Relaxed structures: TiNi2Al5

The outermost plane of Al on both faces of a (100) film of TiNi2Al5 was replaced by Si, Ru or Pt. The film has 32 atoms in its cell. They relaxed, at the in-plane lattice that an earlier step gave it.

A (100) film of TiNi2Al5, about 8 Å thick (on the ordered crystal's own axes), relaxed in PBEsol:
32
Lattice="14.2518 0 0 0 3.9104 0 0 0 18.8661" pbc="T T F"
Al 2.133 0 6.43
Al 5.072 0 6.401
Al 9.18 0 6.401
Al 12.119 0 6.43
Al 0 1.955 6.544
Ni 3.669 1.955 6.605
Ti 7.126 1.955 6.615
Ni 10.583 1.955 6.605
Al 7.126 0 8.449
Al 2.038 1.955 8.424
Al 5.08 1.955 8.446
Al 9.172 1.955 8.446
Al 12.214 1.955 8.424
Ti 0 0 8.474
Ni 3.436 0 8.486
Ni 10.815 0 8.486
Al 2.046 0 10.42
Al 5.088 0 10.442
Al 9.164 0 10.442
Al 12.205 0 10.42
Al 0 1.955 10.417
Ni 3.69 1.955 10.38
Ti 7.126 1.955 10.392
Ni 10.562 1.955 10.38
Ti 0 0 12.251
Ni 3.457 0 12.261
Al 7.126 0 12.323
Ni 10.795 0 12.261
Al 4.993 1.955 12.436
Al 9.259 1.955 12.436
Al 2.054 1.955 12.465
Al 12.197 1.955 12.465

A (100) film of TiNi2Al5, about 8 Å thick (on the ordered crystal's own axes), with Si for the outermost Al, relaxed in PBEsol:
32
Lattice="14.2518 0 0 0 3.9104 0 0 0 19.0637" pbc="T T F"
Si 2.288 0 6.522
Si 11.963 0 6.522
Si 0 1.955 6.517
Si 5.173 0 6.736
Si 9.078 0 6.736
Ni 3.828 1.955 6.69
Ni 10.423 1.955 6.69
Ti 7.126 1.955 6.8
Ti 0 0 8.358
Al 2.058 1.955 8.382
Al 12.194 1.955 8.382
Ni 3.504 0 8.533
Ni 10.748 0 8.533
Al 7.126 0 8.705
Al 5.106 1.955 8.661
Al 9.146 1.955 8.661
Al 2.02 0 10.402
Al 12.232 0 10.402
Al 0 1.955 10.359
Ni 3.622 1.955 10.531
Ni 10.63 1.955 10.531
Al 5.068 0 10.682
Al 9.184 0 10.682
Ti 7.126 1.955 10.706
Ti 0 0 12.264
Si 1.952 1.955 12.328
Si 12.299 1.955 12.328
Ni 3.298 0 12.374
Ni 10.954 0 12.374
Si 7.126 0 12.546
Si 4.837 1.955 12.541
Si 9.414 1.955 12.541

A (100) film of TiNi2Al5, about 8 Å thick (on the ordered crystal's own axes), with Ru for the outermost Al, relaxed in PBEsol:
32
Lattice="14.2518 0 0 0 3.9104 0 0 0 19.0637" pbc="T T F"
Ni 3.686 1.955 6.649
Ti 7.126 1.955 6.602
Ni 10.566 1.955 6.649
Ru 1.864 0 6.67
Ru 12.388 0 6.67
Ru 0 1.955 6.745
Ru 5.486 0 6.792
Ru 8.766 0 6.792
Ti 0 0 8.289
Al 2.089 1.955 8.359
Al 12.163 1.955 8.359
Al 5.09 1.955 8.509
Al 9.162 1.955 8.509
Ni 3.52 0 8.595
Al 7.126 0 8.633
Ni 10.732 0 8.595
Al 0 1.955 10.431
Ni 3.606 1.955 10.469
Ni 10.645 1.955 10.469
Al 2.036 0 10.555
Al 12.216 0 10.555
Al 5.037 0 10.705
Al 9.214 0 10.705
Ti 7.126 1.955 10.774
Ru 7.126 0 12.319
Ru 1.64 1.955 12.272
Ru 12.612 1.955 12.272
Ni 3.44 0 12.415
Ni 10.812 0 12.415
Ru 5.262 1.955 12.394
Ru 8.99 1.955 12.394
Ti 0 0 12.461

A (100) film of TiNi2Al5, about 8 Å thick (on the ordered crystal's own axes), with Pt for the outermost Al, relaxed in PBEsol:
32
Lattice="14.2518 0 0 0 3.9104 0 0 0 19.0637" pbc="T T F"
Ti 7.126 1.955 6.547
Pt 0 1.955 6.628
Ni 3.746 1.955 6.619
Ni 10.506 1.955 6.619
Pt 2.015 0 6.68
Pt 12.236 0 6.68
Pt 5.411 0 6.869
Pt 8.841 0 6.869
Ti 0 0 8.274
Al 2.097 1.955 8.309
Al 12.155 1.955 8.309
Al 5.127 1.955 8.564
Al 9.124 1.955 8.564
Ni 3.591 0 8.707
Al 7.126 0 8.705
Ni 10.66 0 8.707
Al 0 1.955 10.358
Ni 3.535 1.955 10.356
Ni 10.717 1.955 10.356
Al 1.998 0 10.5
Al 12.253 0 10.5
Al 5.029 0 10.755
Al 9.223 0 10.755
Ti 7.126 1.955 10.79
Pt 1.715 1.955 12.195
Pt 12.537 1.955 12.195
Ni 3.38 0 12.445
Pt 7.126 0 12.436
Ni 10.872 0 12.445
Pt 5.111 1.955 12.383
Pt 9.141 1.955 12.383
Ti 0 0 12.517
